Relaxed structures from a DFT study of randomly placed Al atoms on Ta sites in TaN (Fm-3m); 12.0 per 100 lattice sites, or 24% of the Ta sites

They can include metastable forms, forms that only their symmetry keeps from distorting, and reference structures, such as a clean host or a free molecule. Many lattices were held, and may come from another functional. Learned potentials proposed many of the starting structures, and made any amorphous part.

A periodic cell (104 N and 104 Ta atoms), relaxed in PBEsol with the lattice free:
208
Lattice="10.8869 6.5757 -0.0191 -6.5297 8.7818 -6.5716 -4.3794 6.5857 10.9791" pbc="T T T"
N -2.204 8.902 -4.478
Ta -0.073 13.162 -4.485
Ta 2.193 15.261 -4.51
N -4.379 6.478 -4.426
N -6.524 8.897 -4.42
N 0.073 10.925 -4.422
Ta -2.116 11.108 -4.404
Ta 4.313 13.258 -4.359
Ta -4.353 8.671 -4.308
Ta -0.048 8.711 -4.26
Ta 2.268 10.849 -4.332
N -4.321 10.884 -4.338
N 2.125 13.042 -4.303
N -2.252 13.303 -4.266
Ta -2.224 4.299 -2.281
Ta 0.014 6.695 -2.254
Ta -2.177 8.667 -2.274
Ta 2.195 8.806 -2.305
Ta 6.57 8.85 -2.313
N -6.551 10.832 -2.328
Ta 4.291 10.845 -2.291
N -2.288 10.863 -2.256
N -4.296 13.28 -2.286
N 0.087 13.274 -2.293
N 2.128 15.42 -2.317
Ta -4.268 6.672 -2.228
N 2.088 11.017 -2.159
Ta -0.118 11.091 -2.195
N 4.468 13.006 -2.22
Ta 4.315 15.218 -2.223
N -0.056 4.526 -2.092
N -2.119 6.472 -2.058
N 2.171 6.591 -2.064
N 4.384 8.651 -2.097
N -4.378 8.884 -2.13
N 0.003 8.904 -2.068
N 6.479 11.041 -2.116
Ta -4.433 11.098 -2.133
Ta -2.119 13.097 -2.11
Ta 2.274 13.222 -2.116
Ta -0.051 15.442 -2.081
Ta 2.204 17.599 -2.087
N 6.495 8.681 -0.15
N -0.079 2.074 -0.06
N 6.589 4.304 -0.143
N -2.093 4.485 -0.1
N 2.257 4.518 -0.102
N -4.436 6.485 -0.053
N 4.351 6.548 -0.096
N 8.725 6.695 -0.147
N -2.113 8.884 -0.081
N 2.186 8.883 -0.11
Ta -6.565 11.033 -0.144
N 4.441 10.955 -0.054
Ta -2.174 11.099 -0.113
Ta -4.432 13.084 -0.105
Ta -0.116 13.134 -0.094
Ta 4.247 13.172 -0.076
Ta 2.238 15.366 -0.102
Ta -0.058 17.498 -0.097
Ta 2.087 2.321 0.034
N -0.029 6.505 -0.034
Ta 8.649 8.872 0.049
N 0.029 10.928 0.019
Ta 2.26 11.062 0.018
N 4.43 15.386 0.012
Ta -2.128 15.461 -0.029
Ta 0.074 4.302 0.063
Ta 4.429 4.35 0.121
Ta 6.548 6.501 0.08
Ta -2.228 6.66 0.105
Ta 2.159 6.691 0.125
Ta -4.264 8.674 0.051
Ta 0.038 8.694 0.108
Ta 4.344 8.752 0.116
N -4.368 10.884 0.079
Ta 6.62 10.883 0.079
N -6.61 13.226 0.107
N 2.052 13.221 0.083
N -2.277 13.28 0.093
N -4.299 15.254 0.109
N 0.063 15.309 0.111
N 2.134 17.559 0.122
Ta 6.515 8.812 2.047
N -2.219 10.844 2.049
Ta 0.023 2.309 2.088
Ta -2.252 4.319 2.083
Ta 2.115 4.31 2.105
Ta -4.249 6.622 2.125
Ta 4.383 6.682 2.117
Ta -2.218 8.654 2.119
Ta 2.151 8.678 2.103
N -6.495 11.002 2.054
N -8.696 13.086 2.146
N -4.33 13.231 2.084
N 0.044 13.275 2.089
N 4.442 13.256 2.095
N -2.255 15.246 2.149
N -6.633 15.302 2.106
N 2.097 15.271 2.104
N 0.058 17.657 2.112
Ta 0.07 6.683 2.172
N -4.415 8.827 2.237
N 2.052 10.864 2.158
Ta -0.1 11.095 2.246
Ta 4.246 11.068 2.166
N -0.067 4.492 2.259
N -2.079 6.472 2.315
N 2.236 6.482 2.314
N 6.558 6.601 2.295
N 8.712 8.688 2.258
N -0.039 8.889 2.284
N 4.329 8.881 2.326
Ta -4.342 11.037 2.312
N 6.445 11.005 2.3
Ta -2.146 13.061 2.263
Ta 2.223 13.083 2.261
Ta -6.505 13.157 2.33
Ta -4.431 15.431 2.293
Ta 4.265 15.421 2.253
Ta -0.073 15.456 2.285
Ta -2.113 17.452 2.282
Ta 2.231 17.467 2.308
Ta -0.002 19.859 2.293
N 6.577 8.825 4.243
Ta -2.216 11.044 4.246
N -2.13 4.44 4.287
N -0.075 6.464 4.347
N 4.303 6.514 4.334
N -4.47 6.556 4.306
N -2.07 8.843 4.319
N 2.251 8.883 4.298
Ta -6.594 10.957 4.295
Ta 2.182 11.089 4.298
Ta -4.433 13.095 4.284
Ta -0.085 13.091 4.274
Ta 4.225 13.137 4.274
Ta -6.515 15.328 4.301
Ta -2.154 15.449 4.322
Ta 2.217 15.442 4.313
Ta -0.072 17.432 4.304
Ta -4.433 17.481 4.315
Ta -0.004 21.821 4.331
Ta 0.048 4.28 4.443
Ta -4.243 8.709 4.439
N 4.378 10.93 4.398
Ta -8.761 13.263 4.356
N 4.429 15.33 4.444
N -6.64 17.519 4.411
Ta -2.262 6.64 4.486
Ta 2.119 6.678 4.477
Ta 0.083 8.669 4.465
Ta 4.417 8.708 4.502
N -4.399 10.9 4.517
N -0.013 10.888 4.455
Ta 6.586 10.98 4.515
N -6.599 13.144 4.55
N -2.26 13.239 4.489
N 2.063 13.274 4.467
N -4.332 15.277 4.516
N 0.031 15.256 4.48
N -8.702 15.486 4.498
N 2.103 17.646 4.491
N -2.251 17.657 4.469
N -0.029 19.605 4.467
Ta -2.182 19.873 4.486
N -2.13 10.934 6.439
N 4.381 13.29 6.447
Ta -2.272 4.398 6.497
Ta -4.318 6.505 6.519
Ta 0.058 6.656 6.511
Ta 2.111 8.656 6.495
Ta -2.269 8.765 6.538
N 2.153 10.851 6.465
N -6.481 11.085 6.5
N -4.373 13.094 6.517
N 0.007 13.24 6.461
N -2.263 15.253 6.48
N 2.079 15.252 6.488
N 0.054 17.639 6.504
N -4.471 8.695 6.602
N -0.077 8.856 6.645
Ta 4.285 11.097 6.631
Ta 2.194 13.071 6.639
Ta 4.246 15.468 6.649
N -2.119 6.576 6.704
N 4.282 8.886 6.682
Ta -4.301 10.896 6.711
N 6.439 10.889 6.711
Ta 0.015 11.057 6.691
Ta -2.174 13.101 6.699
Ta -6.57 13.269 6.722
Ta -0.084 15.427 6.666
Ta 2.224 17.449 6.662
Ta 4.274 13.086 8.646
N -4.441 6.712 8.711
N 2.265 8.855 8.685
Ta -2.253 10.953 8.681
Ta 2.132 11.054 8.655
Ta -0.057 13.061 8.658
N -2.12 8.721 8.779
Ta 0.098 8.677 8.823
Ta -4.315 8.906 8.768
N 4.33 10.882 8.837
N 4.378 15.27 8.835
Ta -2.279 6.496 8.89
N -0.053 10.863 8.893
N 2.103 13.242 8.86
